Relaxed surfaces of Ti2Cu2SiGe (P4/nmm)

Miller indices refer to the conventional cell with roughly a = 3.6 Å, c = 13.0 Å. A slab's termination, or an adsorbate's site, needn't be the most stable one. Unless it was free, the lattice is the bulk crystal's, which may come from another functional.

A (001) slab (4 Cu, 2 Ge, 2 Si and 4 Ti atoms), relaxed in r2SCAN:
12
Lattice="3.6039 0 0 0 3.6039 0 0 0 25.6136" pbc="T T F"
Ti 1.802 0 7.541
Ge 0 1.802 7.63
Cu 0 0 9.615
Cu 1.802 1.802 9.615
Si 0 1.802 11.269
Ti 1.802 0 11.791
Ti 0 1.802 13.822
Si 1.802 0 14.345
Cu 0 0 15.998
Cu 1.802 1.802 15.998
Ge 1.802 0 17.984
Ti 0 1.802 18.073

A (112) slab (20 Cu, 10 Ge, 10 Si and 20 Ti atoms), relaxed in r2SCAN:
60
Lattice="5.0967 0 0 0 13.9734 0 0 0 25.3246" pbc="T T F"
Ge 1.274 3.23 7.209
Si 1.274 10.222 7.318
Ti 3.823 3.686 7.731
Ti 3.823 10.707 7.786
Cu 0.045 1.167 7.945
Cu 2.504 1.167 7.945
Cu 0.047 8.263 7.977
Cu 2.501 8.263 7.977
Ge 3.823 6.203 8.147
Ti 1.274 5.549 8.339
Si 3.823 13.177 8.294
Ti 1.274 12.493 8.397
Ge 3.823 2.277 9.79
Si 3.823 9.245 9.785
Ti 1.274 2.78 9.883
Ti 1.274 9.814 9.946
Cu 2.554 0.174 10.264
Cu 5.091 0.174 10.264
Cu 2.555 7.26 10.281
Cu 5.09 7.26 10.281
Ti 3.823 4.748 10.602
Ti 3.823 11.672 10.635
Ge 1.274 5.186 10.854
Si 1.274 12.184 10.904
Ge 1.274 1.356 12.113
Si 1.274 8.334 12.091
Ti 3.823 1.832 12.302
Ti 3.823 8.859 12.302
Cu 0.002 6.349 12.668
Cu 2.546 6.349 12.668
Cu 2.55 13.232 12.656
Cu 5.095 13.232 12.656
Ti 1.274 3.776 13.022
Ti 1.274 10.723 13.023
Ge 3.823 4.252 13.212
Si 3.823 11.247 13.234
Si 3.823 7.397 14.42
Ge 3.823 0.422 14.471
Ti 1.274 0.86 14.723
Ti 1.274 7.909 14.69
Cu 0.007 12.321 15.044
Cu 2.542 12.321 15.044
Cu 0.005 5.434 15.06
Cu 2.543 5.434 15.06
Ti 3.823 2.828 15.442
Ti 3.823 9.767 15.379
Ge 1.274 3.331 15.534
Si 1.274 10.336 15.54
Ti 3.823 7.089 16.928
Ti 3.823 0.058 16.986
Si 1.274 6.404 17.031
Ge 1.274 13.379 17.178
Cu 2.596 11.318 17.347
Cu 5.049 11.318 17.347
Cu 2.593 4.441 17.38
Cu 5.052 4.441 17.38
Ti 1.274 8.874 17.539
Ti 1.274 1.921 17.593
Si 3.823 9.36 18.007
Ge 3.823 2.378 18.115

A (110) slab (20 Cu, 10 Ge, 10 Si and 20 Ti atoms), relaxed in r2SCAN with the first 20 atoms held:
60
Lattice="5.0967 0 0 0 13.0107 0 0 0 27.4418" pbc="T T F"
Ti 1.274 1.003 12.447
Si 3.823 1.554 12.447
Ge 3.823 4.955 12.447
Ti 1.274 5.457 12.447
Ti 3.823 7.554 12.447
Ge 1.274 8.055 12.447
Si 1.274 11.457 12.447
Ti 3.823 12.008 12.447
Cu 0 3.191 13.721
Cu 2.548 3.191 13.721
Cu 0 9.819 13.721
Cu 2.548 9.819 13.721
Ti 3.823 1.003 14.995
Si 1.274 1.554 14.995
Ge 1.274 4.955 14.995
Ti 3.823 5.457 14.995
Ti 1.274 7.554 14.995
Ge 3.823 8.055 14.995
Si 3.823 11.457 14.995
Ti 1.274 12.008 14.995
Si 3.823 1.588 7.33
Si 1.274 11.423 7.33
Ti 1.274 0.888 7.589
Ti 3.823 12.123 7.589
Cu 2.594 3.151 8.659
Cu 5.051 3.151 8.659
Cu 0.045 9.86 8.659
Cu 2.503 9.86 8.659
Ge 1.274 5.011 9.588
Ge 3.823 8 9.588
Ti 3.823 0.987 9.931
Ti 1.274 12.024 9.931
Si 1.274 1.582 9.969
Ti 3.823 5.46 9.962
Ti 1.274 7.551 9.962
Si 3.823 11.428 9.969
Cu 0.009 3.234 11.174
Cu 2.54 3.234 11.174
Cu 2.557 9.777 11.174
Cu 5.088 9.777 11.174
Cu 2.556 3.164 16.278
Cu 5.089 3.164 16.278
Cu 0.008 9.847 16.278
Cu 2.541 9.847 16.278
Ti 1.274 0.991 17.45
Ti 3.823 12.019 17.45
Ge 3.823 4.951 17.493
Ge 1.274 8.059 17.493
Ti 1.274 5.454 17.566
Ti 3.823 7.557 17.566
Si 3.823 1.527 17.769
Si 1.274 11.484 17.769
Cu 0.044 3.25 18.8
Cu 2.505 3.25 18.8
Cu 2.592 9.761 18.8
Cu 5.053 9.761 18.8
Ti 3.823 5.594 19.907
Ti 1.274 7.417 19.907
Ge 1.274 4.888 20.232
Ge 3.823 8.122 20.232

A (111) slab (20 Cu, 10 Ge, 10 Si and 20 Ti atoms), relaxed in r2SCAN with the first 21 atoms held:
60
Lattice="5.0967 0 0 2.5484 13.2579 0 0 0 26.8659" pbc="T T F"
Ti 1.274 4.13 11.198
Ti 3.823 6.188 11.601
Ge 6.371 6.681 11.698
Cu 2.548 1.662 12.013
Cu 5.097 1.662 12.013
Si 6.371 10.019 12.352
Ti 3.823 10.559 12.458
Ti 6.371 12.528 12.843
Si 3.823 13.068 12.949
Cu 2.548 8.167 13.287
Cu 5.097 8.167 13.287
Ge 1.274 3.148 13.603
Ti 3.823 3.641 13.699
Ti 1.274 5.699 14.102
Ge 3.823 6.191 14.199
Cu 2.548 1.172 14.514
Cu 5.097 1.172 14.514
Si 3.823 9.529 14.853
Ti 6.371 10.069 14.958
Ti 3.823 12.038 15.344
Si 6.371 12.578 15.45
Si 6.371 10.974 7.323
Ti 3.823 11.574 7.707
Si 1.274 0.787 7.917
Ti 3.823 0.111 8.014
Cu 2.498 9.187 8.335
Cu 5.147 9.187 8.335
Ge 1.274 4.153 8.485
Ti 3.823 4.647 8.858
Ge 3.823 7.194 8.887
Ti 1.274 6.628 9.166
Cu 2.532 2.19 9.405
Cu 5.113 2.19 9.405
Si 3.823 10.475 9.923
Ti 6.371 11.087 9.993
Ti 3.823 13.009 10.35
Si 3.823 0.359 10.487
Cu 2.556 8.618 10.778
Cu 5.089 8.618 10.778
Ge 3.823 3.601 11.122
Cu 2.54 7.696 15.796
Cu 5.105 7.696 15.796
Ge 3.823 2.654 16.097
Ti 1.274 3.138 16.276
Ti 3.823 5.195 16.636
Ge 1.274 5.707 16.641
Cu 2.504 0.7 16.973
Cu 5.141 0.7 16.973
Ti 3.823 9.58 17.361
Si 6.371 9.021 17.57
Ti 6.371 11.559 17.744
Si 3.823 11.974 18.093
Cu 2.593 7.141 18.249
Cu 5.052 7.141 18.249
Ti 3.823 2.765 18.639
Ti 1.274 4.758 18.942
Ge 1.274 2.247 18.963
Cu 2.612 0.249 19.322
Cu 5.034 0.249 19.322
Ge 3.823 5.263 19.351

A (001) slab with H added as an adsorbate (16 Cu, 8 Ge, 1 H, 8 Si and 16 Ti atoms), relaxed in r2SCAN with the first 24 atoms held:
49
Lattice="7.2079 0 0 0 7.2079 0 0 0 25.6136" pbc="T T F"
Ti 1.802 0 6.291
Ti 5.406 0 6.291
Ti 1.802 3.604 6.291
Ti 5.406 3.604 6.291
Ge 0 1.802 6.38
Ge 3.604 1.802 6.38
Ge 0 5.406 6.38
Ge 3.604 5.406 6.38
Cu 0 0 8.365
Cu 3.604 0 8.365
Cu 1.802 1.802 8.365
Cu 5.406 1.802 8.365
Cu 0 3.604 8.365
Cu 3.604 3.604 8.365
Cu 1.802 5.406 8.365
Cu 5.406 5.406 8.365
Si 0 1.802 10.019
Si 3.604 1.802 10.019
Si 0 5.406 10.019
Si 3.604 5.406 10.019
Ti 1.802 0 10.541
Ti 5.406 0 10.541
Ti 1.802 3.604 10.541
Ti 5.406 3.604 10.541
Ti 0 1.806 12.57
Ti 3.604 1.806 12.569
Ti 0 5.402 12.57
Ti 3.604 5.401 12.569
Si 1.796 0 13.096
Si 5.412 0 13.096
Si 1.795 3.604 13.107
Si 5.413 3.604 13.107
Cu 0 0 14.737
Cu 3.604 0 14.692
Cu 1.785 1.826 14.745
Cu 5.423 1.826 14.745
Cu 3.604 3.604 14.749
Cu 1.785 5.381 14.745
Cu 5.423 5.381 14.745
Cu 0 3.604 14.819
Ge 1.886 0 16.541
Ge 5.321 0 16.541
Ti 3.604 1.839 16.811
Ge 1.749 3.604 16.772
Ge 5.459 3.604 16.772
Ti 3.604 5.368 16.811
Ti 0 1.663 16.967
Ti 0 5.545 16.967
H 0 0 18.032

A (001) slab with H added as an adsorbate (16 Cu, 8 Ge, 1 H, 8 Si and 16 Ti atoms), relaxed in r2SCAN with the first 24 atoms held:
49
Lattice="7.2079 0 0 0 7.2079 0 0 0 25.6136" pbc="T T F"
Ti 1.802 0 6.291
Ti 5.406 0 6.291
Ti 1.802 3.604 6.291
Ti 5.406 3.604 6.291
Ge 0 1.802 6.38
Ge 3.604 1.802 6.38
Ge 0 5.406 6.38
Ge 3.604 5.406 6.38
Cu 0 0 8.365
Cu 3.604 0 8.365
Cu 1.802 1.802 8.365
Cu 5.406 1.802 8.365
Cu 0 3.604 8.365
Cu 3.604 3.604 8.365
Cu 1.802 5.406 8.365
Cu 5.406 5.406 8.365
Si 0 1.802 10.019
Si 3.604 1.802 10.019
Si 0 5.406 10.019
Si 3.604 5.406 10.019
Ti 1.802 0 10.541
Ti 5.406 0 10.541
Ti 1.802 3.604 10.541
Ti 5.406 3.604 10.541
Ti 0 1.802 12.561
Ti 3.604 1.802 12.571
Ti 0 5.406 12.571
Ti 3.604 5.406 12.569
Si 1.8 0.002 13.102
Si 5.408 0.002 13.102
Si 1.8 3.602 13.102
Si 5.408 3.602 13.102
Cu 3.604 0 14.75
Cu 3.604 3.604 14.75
Cu 1.802 5.406 14.75
Cu 5.405 5.406 14.75
Cu 1.804 1.802 14.756
Cu 5.404 1.802 14.756
Cu 0 3.606 14.756
Cu 0 7.206 14.756
Ge 1.805 3.607 16.684
Ge 5.403 3.607 16.684
Ge 1.805 7.205 16.684
Ge 5.403 7.205 16.684
Ti 3.604 1.802 16.847
Ti 0 5.406 16.847
Ti 3.604 5.406 16.84
Ti 0 1.802 17.001
H 0 1.802 18.738

A (112) slab (16 Cu, 8 Ge, 8 Si and 16 Ti atoms), relaxed in r2SCAN:
48
Lattice="5.0967 0 0 0 13.9734 0 0 0 22.9518" pbc="T T F"
Ge 1.274 3.223 7.216
Si 1.274 10.216 7.316
Ti 3.823 3.669 7.751
Ti 3.823 10.696 7.789
Cu 0.043 1.168 7.962
Cu 2.505 1.168 7.962
Cu 0.046 8.259 7.983
Cu 2.502 8.259 7.983
Ge 3.823 6.193 8.134
Ti 1.274 5.546 8.347
Si 3.823 13.169 8.282
Ti 1.274 12.494 8.395
Ge 3.823 2.272 9.829
Si 3.823 9.244 9.798
Ti 1.274 2.782 9.88
Ti 1.274 9.819 9.936
Cu 2.555 0.162 10.263
Cu 5.09 0.162 10.263
Cu 2.557 7.247 10.272
Cu 5.088 7.247 10.272
Ti 3.823 4.755 10.579
Ti 3.823 11.683 10.617
Ge 1.274 5.173 10.872
Si 1.274 12.181 10.909
Si 1.274 8.33 12.043
Ge 1.274 1.364 12.08
Ti 3.823 8.828 12.335
Ti 3.823 1.783 12.372
Cu 2.555 6.375 12.689
Cu 5.09 6.375 12.689
Cu 2.557 13.264 12.68
Cu 5.088 13.264 12.68
Ti 1.274 10.691 13.016
Ti 1.274 3.755 13.071
Ge 3.823 4.266 13.123
Si 3.823 11.267 13.154
Ti 1.274 0.991 14.605
Ti 1.274 8.016 14.557
Si 3.823 7.342 14.67
Ge 3.823 0.344 14.817
Cu 0.043 5.37 14.99
Cu 2.505 5.37 14.99
Cu 0.046 12.252 14.969
Cu 2.502 12.252 14.969
Ti 3.823 2.868 15.2
Ti 3.823 9.815 15.163
Si 1.274 10.294 15.635
Ge 1.274 3.315 15.735

A (112) slab with H added as an adsorbate (32 Cu, 16 Ge, 1 H, 16 Si and 32 Ti atoms), relaxed in r2SCAN with the first 48 atoms held:
97
Lattice="10.1935 0 0 0 13.9734 0 0 0 22.9518" pbc="T T F"
Ge 1.274 3.223 5.966
Ge 6.371 3.223 5.966
Si 1.274 10.216 6.066
Si 6.371 10.216 6.066
Ti 3.823 3.669 6.501
Ti 8.919 3.669 6.501
Ti 3.823 10.696 6.539
Ti 8.919 10.696 6.539
Cu 0.043 1.168 6.712
Cu 2.505 1.168 6.712
Cu 5.14 1.168 6.712
Cu 7.602 1.168 6.712
Cu 0.046 8.259 6.733
Cu 2.502 8.259 6.733
Cu 5.143 8.259 6.733
Cu 7.599 8.259 6.733
Ge 3.823 6.193 6.884
Ge 8.919 6.193 6.884
Si 3.823 13.169 7.032
Si 8.919 13.169 7.032
Ti 1.274 5.546 7.097
Ti 6.371 5.546 7.097
Ti 1.274 12.494 7.145
Ti 6.371 12.494 7.145
Si 3.823 9.244 8.548
Si 8.919 9.244 8.548
Ge 3.823 2.272 8.579
Ge 8.919 2.272 8.579
Ti 1.274 2.782 8.63
Ti 6.371 2.782 8.63
Ti 1.274 9.819 8.686
Ti 6.371 9.819 8.686
Cu 2.555 0.162 9.013
Cu 5.09 0.162 9.013
Cu 7.652 0.162 9.013
Cu 10.187 0.162 9.013
Cu 2.557 7.247 9.022
Cu 5.088 7.247 9.022
Cu 7.654 7.247 9.022
Cu 10.185 7.247 9.022
Ti 3.823 4.755 9.329
Ti 8.919 4.755 9.329
Ti 3.823 11.683 9.367
Ti 8.919 11.683 9.367
Ge 1.274 5.173 9.622
Ge 6.371 5.173 9.622
Si 1.274 12.181 9.659
Si 6.371 12.181 9.659
Ge 1.273 1.367 10.831
Ge 6.372 1.367 10.831
Si 1.28 8.322 10.79
Si 6.365 8.322 10.79
Ti 3.823 1.778 11.11
Ti 8.919 1.788 11.115
Ti 3.823 8.838 11.078
Ti 8.919 8.835 11.084
Cu 7.663 6.384 11.416
Cu 10.176 6.384 11.416
Cu 2.555 13.265 11.428
Cu 5.09 13.265 11.428
Cu 7.653 13.265 11.426
Cu 10.186 13.265 11.426
Cu 2.546 6.356 11.488
Cu 5.099 6.356 11.488
Ti 1.283 3.764 11.827
Ti 6.363 3.764 11.827
Ti 1.273 10.69 11.764
Ti 6.372 10.69 11.764
Ge 3.823 4.253 11.856
Ge 8.919 4.279 11.875
Si 3.823 11.274 11.906
Si 8.919 11.272 11.903
Ti 1.274 8.025 13.299
Ti 6.371 8.025 13.299
Ti 1.276 0.979 13.355
Ti 6.369 0.979 13.355
Si 8.919 7.339 13.408
Si 3.823 7.379 13.384
Ge 8.919 0.341 13.556
Ge 3.823 0.363 13.554
Cu 0.072 5.384 13.726
Cu 7.573 5.384 13.726
Cu 0.048 12.253 13.718
Cu 2.503 12.259 13.72
Cu 5.142 12.259 13.72
Cu 7.597 12.253 13.718
Ti 8.919 2.865 13.932
Cu 2.552 5.366 13.865
Cu 5.093 5.366 13.865
Ti 3.823 9.823 13.916
Ti 8.919 9.82 13.911
Ti 3.823 2.922 13.98
Si 1.272 10.302 14.387
Si 6.373 10.302 14.387
Ge 1.24 3.293 14.455
Ge 6.405 3.293 14.455
H 3.823 4.703 14.818

A (112) slab with H added as an adsorbate (32 Cu, 16 Ge, 1 H, 16 Si and 32 Ti atoms), relaxed in r2SCAN with the first 48 atoms held:
97
Lattice="10.1935 0 0 0 13.9734 0 0 0 22.9518" pbc="T T F"
Ge 1.274 3.223 5.966
Ge 6.371 3.223 5.966
Si 1.274 10.216 6.066
Si 6.371 10.216 6.066
Ti 3.823 3.669 6.501
Ti 8.919 3.669 6.501
Ti 3.823 10.696 6.539
Ti 8.919 10.696 6.539
Cu 0.043 1.168 6.712
Cu 2.505 1.168 6.712
Cu 5.14 1.168 6.712
Cu 7.602 1.168 6.712
Cu 0.046 8.259 6.733
Cu 2.502 8.259 6.733
Cu 5.143 8.259 6.733
Cu 7.599 8.259 6.733
Ge 3.823 6.193 6.884
Ge 8.919 6.193 6.884
Si 3.823 13.169 7.032
Si 8.919 13.169 7.032
Ti 1.274 5.546 7.097
Ti 6.371 5.546 7.097
Ti 1.274 12.494 7.145
Ti 6.371 12.494 7.145
Si 3.823 9.244 8.548
Si 8.919 9.244 8.548
Ge 3.823 2.272 8.579
Ge 8.919 2.272 8.579
Ti 1.274 2.782 8.63
Ti 6.371 2.782 8.63
Ti 1.274 9.819 8.686
Ti 6.371 9.819 8.686
Cu 2.555 0.162 9.013
Cu 5.09 0.162 9.013
Cu 7.652 0.162 9.013
Cu 10.187 0.162 9.013
Cu 2.557 7.247 9.022
Cu 5.088 7.247 9.022
Cu 7.654 7.247 9.022
Cu 10.185 7.247 9.022
Ti 3.823 4.755 9.329
Ti 8.919 4.755 9.329
Ti 3.823 11.683 9.367
Ti 8.919 11.683 9.367
Ge 1.274 5.173 9.622
Ge 6.371 5.173 9.622
Si 1.274 12.181 9.659
Si 6.371 12.181 9.659
Ge 1.274 1.356 10.842
Ge 6.371 1.372 10.82
Si 1.274 8.319 10.784
Si 6.371 8.331 10.794
Ti 3.825 1.783 11.115
Ti 8.917 1.783 11.115
Ti 3.82 8.842 11.092
Ti 8.921 8.842 11.092
Cu 2.556 6.371 11.433
Cu 5.089 6.379 11.438
Cu 7.653 6.379 11.438
Cu 10.186 6.371 11.433
Cu 2.56 13.259 11.425
Cu 5.092 13.266 11.423
Cu 7.65 13.266 11.423
Cu 10.182 13.259 11.425
Ti 1.274 3.751 11.824
Ti 6.371 3.761 11.818
Ti 1.274 10.67 11.755
Ti 6.371 10.699 11.769
Ge 3.823 4.265 11.872
Ge 8.919 4.265 11.872
Si 3.808 11.29 11.923
Si 8.934 11.29 11.923
Ti 6.371 1 13.343
Ti 1.274 7.988 13.288
Ti 6.371 8.019 13.311
Ti 1.274 0.941 13.384
Si 3.825 7.337 13.421
Si 8.917 7.337 13.421
Ge 3.853 0.354 13.521
Ge 8.888 0.354 13.521
Cu 0.044 5.365 13.736
Cu 2.504 5.365 13.736
Cu 5.139 5.367 13.739
Cu 7.603 5.367 13.739
Cu 5.141 12.255 13.727
Cu 7.601 12.255 13.727
Cu 0.048 12.273 13.803
Cu 2.5 12.273 13.803
Ti 3.817 9.816 13.91
Ti 8.925 9.816 13.91
Ti 3.827 2.871 13.95
Ti 8.915 2.871 13.95
Si 1.274 10.243 14.388
Si 6.371 10.302 14.381
H 1.274 13.291 14.427
Ge 1.274 3.302 14.478
Ge 6.371 3.318 14.486

A (112) slab with H added as an adsorbate (32 Cu, 16 Ge, 1 H, 16 Si and 32 Ti atoms), relaxed in r2SCAN with the first 48 atoms held:
97
Lattice="10.1935 0 0 0 13.9734 0 0 0 22.9518" pbc="T T F"
Ge 1.274 3.223 5.966
Ge 6.371 3.223 5.966
Si 1.274 10.216 6.066
Si 6.371 10.216 6.066
Ti 3.823 3.669 6.501
Ti 8.919 3.669 6.501
Ti 3.823 10.696 6.539
Ti 8.919 10.696 6.539
Cu 0.043 1.168 6.712
Cu 2.505 1.168 6.712
Cu 5.14 1.168 6.712
Cu 7.602 1.168 6.712
Cu 0.046 8.259 6.733
Cu 2.502 8.259 6.733
Cu 5.143 8.259 6.733
Cu 7.599 8.259 6.733
Ge 3.823 6.193 6.884
Ge 8.919 6.193 6.884
Si 3.823 13.169 7.032
Si 8.919 13.169 7.032
Ti 1.274 5.546 7.097
Ti 6.371 5.546 7.097
Ti 1.274 12.494 7.145
Ti 6.371 12.494 7.145
Si 3.823 9.244 8.548
Si 8.919 9.244 8.548
Ge 3.823 2.272 8.579
Ge 8.919 2.272 8.579
Ti 1.274 2.782 8.63
Ti 6.371 2.782 8.63
Ti 1.274 9.819 8.686
Ti 6.371 9.819 8.686
Cu 2.555 0.162 9.013
Cu 5.09 0.162 9.013
Cu 7.652 0.162 9.013
Cu 10.187 0.162 9.013
Cu 2.557 7.247 9.022
Cu 5.088 7.247 9.022
Cu 7.654 7.247 9.022
Cu 10.185 7.247 9.022
Ti 3.823 4.755 9.329
Ti 8.919 4.755 9.329
Ti 3.823 11.683 9.367
Ti 8.919 11.683 9.367
Ge 1.274 5.173 9.622
Ge 6.371 5.173 9.622
Si 1.274 12.181 9.659
Si 6.371 12.181 9.659
Ge 1.279 1.357 10.826
Ge 6.366 1.357 10.826
Si 1.273 8.331 10.793
Si 6.372 8.331 10.793
Ti 3.823 1.795 11.111
Ti 8.919 1.787 11.121
Ti 3.823 8.822 11.076
Ti 8.919 8.831 11.078
Cu 2.554 6.375 11.437
Cu 5.091 6.375 11.437
Cu 7.652 6.375 11.436
Cu 10.187 6.375 11.436
Cu 7.665 13.272 11.407
Cu 10.174 13.272 11.407
Cu 2.547 13.247 11.48
Cu 5.098 13.247 11.48
Ti 1.273 3.754 11.818
Ti 6.372 3.754 11.818
Ti 1.284 10.699 11.774
Ti 6.362 10.699 11.774
Ge 3.823 4.271 11.874
Ge 8.919 4.269 11.872
Si 3.823 11.257 11.883
Si 8.919 11.278 11.906
Ti 1.272 1.003 13.346
Ti 6.373 1.003 13.346
Ti 1.277 8.008 13.308
Ti 6.368 8.008 13.308
Si 3.823 7.348 13.414
Si 8.919 7.34 13.41
Ge 3.823 0.387 13.511
Ge 8.919 0.34 13.552
Cu 0.044 5.371 13.739
Cu 2.506 5.374 13.74
Cu 5.139 5.374 13.74
Cu 7.601 5.371 13.739
Cu 0.076 12.264 13.705
Cu 7.569 12.264 13.705
Cu 2.546 12.236 13.846
Cu 5.099 12.236 13.846
Ti 8.919 2.872 13.949
Ti 3.823 9.846 13.923
Ti 8.919 9.815 13.899
Ti 3.823 2.883 13.959
Si 1.244 10.275 14.361
Si 6.401 10.275 14.361
Ge 1.271 3.322 14.489
Ge 6.374 3.322 14.489
H 3.823 11.612 14.815

A (112) slab with H added as an adsorbate (32 Cu, 16 Ge, 1 H, 16 Si and 32 Ti atoms), relaxed in r2SCAN with the first 48 atoms held:
97
Lattice="10.1935 0 0 0 13.9734 0 0 0 22.9518" pbc="T T F"
Ge 1.274 3.223 5.966
Ge 6.371 3.223 5.966
Si 1.274 10.216 6.066
Si 6.371 10.216 6.066
Ti 3.823 3.669 6.501
Ti 8.919 3.669 6.501
Ti 3.823 10.696 6.539
Ti 8.919 10.696 6.539
Cu 0.043 1.168 6.712
Cu 2.505 1.168 6.712
Cu 5.14 1.168 6.712
Cu 7.602 1.168 6.712
Cu 0.046 8.259 6.733
Cu 2.502 8.259 6.733
Cu 5.143 8.259 6.733
Cu 7.599 8.259 6.733
Ge 3.823 6.193 6.884
Ge 8.919 6.193 6.884
Si 3.823 13.169 7.032
Si 8.919 13.169 7.032
Ti 1.274 5.546 7.097
Ti 6.371 5.546 7.097
Ti 1.274 12.494 7.145
Ti 6.371 12.494 7.145
Si 3.823 9.244 8.548
Si 8.919 9.244 8.548
Ge 3.823 2.272 8.579
Ge 8.919 2.272 8.579
Ti 1.274 2.782 8.63
Ti 6.371 2.782 8.63
Ti 1.274 9.819 8.686
Ti 6.371 9.819 8.686
Cu 2.555 0.162 9.013
Cu 5.09 0.162 9.013
Cu 7.652 0.162 9.013
Cu 10.187 0.162 9.013
Cu 2.557 7.247 9.022
Cu 5.088 7.247 9.022
Cu 7.654 7.247 9.022
Cu 10.185 7.247 9.022
Ti 3.823 4.755 9.329
Ti 8.919 4.755 9.329
Ti 3.823 11.683 9.367
Ti 8.919 11.683 9.367
Ge 1.274 5.173 9.622
Ge 6.371 5.173 9.622
Si 1.274 12.181 9.659
Si 6.371 12.181 9.659
Ge 1.274 1.37 10.827
Ge 6.371 1.366 10.829
Si 1.274 8.34 10.794
Si 6.371 8.327 10.787
Ti 3.823 1.788 11.123
Ti 8.919 1.788 11.123
Ti 3.821 8.834 11.09
Ti 8.921 8.834 11.09
Cu 2.555 6.377 11.434
Cu 5.089 6.375 11.437
Cu 7.653 6.375 11.437
Cu 10.187 6.377 11.434
Cu 2.567 13.278 11.408
Cu 5.092 13.268 11.428
Cu 7.65 13.268 11.428
Cu 10.175 13.278 11.408
Ti 1.274 3.757 11.819
Ti 6.371 3.758 11.82
Ti 1.274 10.711 11.799
Ti 6.371 10.689 11.761
Ge 3.822 4.268 11.873
Ge 8.92 4.268 11.873
Si 3.829 11.274 11.897
Si 8.913 11.274 11.897
Ti 1.274 8 13.303
Ti 6.371 8.022 13.302
Ti 1.274 0.984 13.35
Ti 6.371 0.991 13.353
Si 3.822 7.337 13.414
Si 8.92 7.337 13.414
Ge 3.823 0.346 13.565
Ge 8.919 0.346 13.565
Cu 0.046 5.37 13.737
Cu 2.502 5.37 13.737
Cu 5.14 5.369 13.74
Cu 7.602 5.369 13.74
Cu 0.049 12.253 13.68
Cu 2.499 12.253 13.68
Cu 5.145 12.256 13.714
Cu 7.597 12.256 13.714
Ti 3.862 9.803 13.892
Ti 8.88 9.803 13.892
Ti 3.821 2.871 13.952
Ti 8.921 2.871 13.952
Si 6.371 10.301 14.398
Ge 1.274 3.312 14.486
Ge 6.371 3.315 14.484
Si 1.274 10.288 14.515
H 1.274 10.551 16.001
